Relaxed crystal structures

FeB (Pnma), relaxed in PBE:
{"group": "Pnma", "cell": {"a": 5.408, "b": 2.945, "c": 3.991}, "sites": [["Fe", "4c", 0.1778, 0.25, 0.1206], ["B", "4c", 0.0346, 0.25, 0.619]]}

MnFe2CoB4 (Imm2), relaxed in r2SCAN:
{"group": "Imm2", "cell": {"a": 2.919, "b": 2.955, "c": 14.97}, "sites": [["Mn", "2a", 0, 0, 0.1764], ["Co", "2a", 0, 0, 0.5667], ["Fe", "2b", 0, 0.5, 0.4265], ["Fe", "2b", 0, 0.5, 0.8228], ["B", "2a", 0, 0, 0.0354], ["B", "2a", 0, 0, 0.7102], ["B", "2b", 0, 0.5, 0.2807], ["B", "2b", 0, 0.5, 0.9682]]}

MnFe2CoB4 (Pm), relaxed in PBE:
{"group": "Pm", "cell": {"a": 5.364, "b": 2.985, "c": 3.997, "beta": 90.45}, "sites": [["Mn", "1a", 0.178, 0, 0.121], ["Co", "1a", 0.6691, 0, 0.3777], ["Fe", "1b", 0.3115, 0.5, 0.6206], ["Fe", "1b", 0.8233, 0.5, 0.8762], ["B", "1a", 0.0247, 0, 0.6139], ["B", "1a", 0.5351, 0, 0.8804], ["B", "1b", 0.4687, 0.5, 0.1192], ["B", "1b", 0.9549, 0.5, 0.38]]}
